Relaxed structures from a DFT study of the reaction Sn* + NbF5(g) → [1 Nb in Sn's place, with 1 F adsorbed]* + SnF4(g) at a top Sn atom (originally bonded to 5 O) on bare rutile SnO2(110)

They can include metastable forms and reference structures, such as a clean host or a free molecule. Learned potentials proposed many of the starting structures, and made any amorphous part.

A slab (FNbO96Sn47), relaxed in r2SCAN+rVV10 with the first 72 atoms held:
145
Lattice="11.7086 0 0 4.0184 10.9974 0 0 0 32.5" pbc="T T F"
O 7.163 0.916 6
O 9.784 2.749 6
O 12.405 4.582 6
O 3.318 6.415 6
O 5.939 8.248 6
O 8.56 10.081 6
Sn 5.852 0 7.164
Sn 8.473 1.833 7.164
Sn 11.095 3.666 7.164
Sn 13.716 5.498 7.164
Sn 4.628 7.331 7.164
Sn 7.25 9.164 7.164
O 9.682 0.104 7.285
O 4.644 1.728 7.286
O 12.303 1.937 7.285
O 7.265 3.561 7.286
O 3.216 3.77 7.285
O 9.886 5.394 7.286
O 5.837 5.603 7.285
O 12.507 7.226 7.286
O 8.458 7.436 7.285
O 3.42 9.059 7.286
O 11.079 9.269 7.285
O 6.041 10.892 7.286
Sn 11.706 0 7.57
Sn 2.619 1.833 7.57
Sn 5.24 3.666 7.57
Sn 7.861 5.498 7.57
Sn 10.482 7.331 7.57
Sn 13.104 9.164 7.57
O 7.163 0.916 8.616
O 9.784 2.749 8.616
O 12.405 4.582 8.616
O 3.318 6.415 8.616
O 5.939 8.248 8.616
O 8.56 10.08 8.616
O 11.706 0 9.556
O 2.619 1.833 9.556
O 5.24 3.666 9.556
O 7.861 5.499 9.556
O 10.482 7.332 9.556
O 13.103 9.165 9.556
Sn 7.163 0.916 10.634
Sn 9.784 2.749 10.634
Sn 12.405 4.582 10.634
Sn 3.317 6.415 10.634
Sn 5.939 8.248 10.634
Sn 8.56 10.081 10.634
O 9.226 0.756 10.745
O 5.099 1.077 10.744
O 11.847 2.589 10.745
O 7.72 2.91 10.744
O 2.76 4.421 10.745
O 10.341 4.743 10.744
O 5.381 6.254 10.745
O 12.962 6.576 10.744
O 8.002 8.087 10.745
O 3.875 8.409 10.744
O 10.623 9.92 10.745
O 6.496 10.242 10.744
Sn 1.308 0.916 10.898
Sn 3.929 2.749 10.898
Sn 6.551 4.582 10.898
Sn 9.172 6.415 10.898
Sn 11.793 8.248 10.898
Sn 14.414 10.081 10.898
O 11.706 0 12.166
O 2.619 1.833 12.166
O 5.24 3.666 12.166
O 7.861 5.498 12.166
O 10.482 7.331 12.166
O 13.104 9.164 12.166
O 7.154 0.932 12.719
O 9.82 2.778 12.737
O 12.408 4.578 12.726
O 3.278 6.391 12.737
O 5.927 8.262 12.719
O 8.55 10.094 12.722
Sn 5.854 0.005 13.988
Sn 8.488 1.844 13.966
Sn 4.613 7.321 13.966
Sn 7.243 9.164 13.988
O 9.638 0.156 14.112
O 7.302 3.504 14.14
Sn 11.133 3.704 14.088
Sn 13.666 5.475 14.088
O 5.803 5.662 14.112
O 8.408 7.499 14.125
O 3.46 9.005 14.14
O 11.037 9.337 14.125
Sn 11.696 0 14.225
O 4.678 1.672 14.178
O 12.281 1.98 14.187
Sn 5.244 3.675 14.225
O 3.184 3.806 14.187
O 9.905 5.36 14.171
Sn 7.857 5.501 14.233
O 12.532 7.197 14.171
Sn 10.475 7.343 14.237
Sn 13.103 9.17 14.233
O 6.082 10.841 14.178
Sn 2.616 1.837 14.252
O 7.167 0.901 15.34
O 9.777 2.699 15.321
O 3.367 6.404 15.321
O 5.951 8.239 15.34
O 8.564 10.075 15.331
O 12.375 4.625 15.416
O 5.273 3.707 16.244
O 15.675 10.981 16.244
O 2.654 1.783 16.332
O 7.825 5.512 16.253
O 10.397 7.454 16.258
O 13.104 9.203 16.253
Sn 7.156 0.885 17.326
Sn 9.831 2.632 17.295
Sn 3.411 6.33 17.295
Sn 5.97 8.244 17.327
Sn 8.553 10.09 17.305
O 10.246 4.559 17.517
O 13.168 6.602 17.517
O 9.178 0.739 17.627
Sn 1.217 0.93 17.593
O 5.11 1.035 17.607
O 11.836 2.665 17.59
Sn 3.948 2.84 17.593
O 7.77 2.806 17.604
O 2.692 4.458 17.59
O 5.413 6.295 17.626
Sn 9.174 6.34 17.627
Sn 11.862 8.22 17.627
O 3.955 8.326 17.604
O 6.532 10.217 17.608
Sn 6.599 4.549 17.747
O 8.008 8.151 17.695
O 10.562 9.936 17.695
Sn 14.429 10.024 17.747
Nb 12.215 4.854 17.956
O 10.919 6.707 18.619
F 2.64 1.803 18.872
O 5.232 3.629 18.865
O 7.882 5.527 18.889
O 13.07 9.155 18.889
O 4.054 10.992 18.865
O 12.439 4.533 19.595

A slab (FNbO96Sn47), relaxed in r2SCAN+rVV10 with the first 72 atoms held:
145
Lattice="11.7086 0 0 4.0184 10.9974 0 0 0 32.5" pbc="T T F"
O 7.163 0.916 6
O 9.784 2.749 6
O 12.405 4.582 6
O 3.318 6.415 6
O 5.939 8.248 6
O 8.56 10.081 6
Sn 5.852 0 7.164
Sn 8.473 1.833 7.164
Sn 11.095 3.666 7.164
Sn 13.716 5.498 7.164
Sn 4.628 7.331 7.164
Sn 7.25 9.164 7.164
O 9.682 0.104 7.285
O 4.644 1.728 7.286
O 12.303 1.937 7.285
O 7.265 3.561 7.286
O 3.216 3.77 7.285
O 9.886 5.394 7.286
O 5.837 5.603 7.285
O 12.507 7.226 7.286
O 8.458 7.436 7.285
O 3.42 9.059 7.286
O 11.079 9.269 7.285
O 6.041 10.892 7.286
Sn 11.706 0 7.57
Sn 2.619 1.833 7.57
Sn 5.24 3.666 7.57
Sn 7.861 5.498 7.57
Sn 10.482 7.331 7.57
Sn 13.104 9.164 7.57
O 7.163 0.916 8.616
O 9.784 2.749 8.616
O 12.405 4.582 8.616
O 3.318 6.415 8.616
O 5.939 8.248 8.616
O 8.56 10.08 8.616
O 11.706 0 9.556
O 2.619 1.833 9.556
O 5.24 3.666 9.556
O 7.861 5.499 9.556
O 10.482 7.332 9.556
O 13.103 9.165 9.556
Sn 7.163 0.916 10.634
Sn 9.784 2.749 10.634
Sn 12.405 4.582 10.634
Sn 3.317 6.415 10.634
Sn 5.939 8.248 10.634
Sn 8.56 10.081 10.634
O 9.226 0.756 10.745
O 5.099 1.077 10.744
O 11.847 2.589 10.745
O 7.72 2.91 10.744
O 2.76 4.421 10.745
O 10.341 4.743 10.744
O 5.381 6.254 10.745
O 12.962 6.576 10.744
O 8.002 8.087 10.745
O 3.875 8.409 10.744
O 10.623 9.92 10.745
O 6.496 10.242 10.744
Sn 1.308 0.916 10.898
Sn 3.929 2.749 10.898
Sn 6.551 4.582 10.898
Sn 9.172 6.415 10.898
Sn 11.793 8.248 10.898
Sn 14.414 10.081 10.898
O 11.706 0 12.166
O 2.619 1.833 12.166
O 5.24 3.666 12.166
O 7.861 5.498 12.166
O 10.482 7.331 12.166
O 13.104 9.164 12.166
O 7.154 0.922 12.711
O 9.803 2.789 12.729
O 3.273 6.411 12.729
O 5.937 8.258 12.711
O 8.556 10.086 12.721
O 12.397 4.594 12.77
Sn 5.85 0.007 13.988
Sn 8.478 1.838 13.954
Sn 4.622 7.329 13.954
Sn 7.243 9.169 13.988
O 9.644 0.161 14.098
O 4.686 1.677 14.144
O 7.296 3.5 14.148
Sn 11.112 3.691 14.082
Sn 13.685 5.491 14.082
O 5.797 5.658 14.098
O 8.407 7.494 14.111
O 3.465 9.009 14.148
O 11.042 9.336 14.111
O 6.074 10.835 14.144
O 12.273 2.005 14.164
O 3.163 3.822 14.164
O 9.914 5.357 14.187
Sn 7.849 5.497 14.222
O 12.532 7.188 14.187
Sn 10.466 7.354 14.22
Sn 13.109 9.176 14.222
Sn 11.701 0.012 14.252
Sn 2.619 1.832 14.257
Sn 5.23 3.675 14.252
O 7.179 0.886 15.328
O 9.776 2.681 15.307
O 3.385 6.399 15.307
O 5.961 8.222 15.328
O 8.569 10.067 15.334
O 12.352 4.658 15.507
O 7.799 5.525 16.232
O 10.388 7.466 16.235
O 13.1 9.232 16.231
O 11.677 0.029 16.273
O 2.651 1.787 16.27
O 5.223 3.703 16.273
Sn 7.164 0.866 17.315
Sn 9.836 2.594 17.279
O 10.259 4.572 17.344
Sn 3.445 6.312 17.279
O 13.151 6.594 17.343
Sn 5.985 8.229 17.315
Sn 8.542 10.107 17.317
O 9.172 0.714 17.641
O 5.158 1.023 17.584
O 11.822 2.717 17.564
O 7.792 2.797 17.574
O 2.648 4.489 17.564
Nb 12.184 4.898 17.636
O 5.439 6.291 17.64
Sn 9.155 6.345 17.579
Sn 11.865 8.24 17.579
O 3.956 8.302 17.574
O 6.526 10.168 17.584
Sn 1.288 0.975 17.716
Sn 3.882 2.789 17.717
Sn 6.589 4.519 17.729
O 8.036 8.138 17.7
O 10.565 9.906 17.7
Sn 14.461 10.023 17.729
O 10.997 6.595 18.489
O 0.003 0.004 18.88
O 2.666 1.766 18.889
O 5.235 3.662 18.881
O 7.939 5.458 18.853
O 13.115 9.078 18.853
F 12.443 4.528 19.423
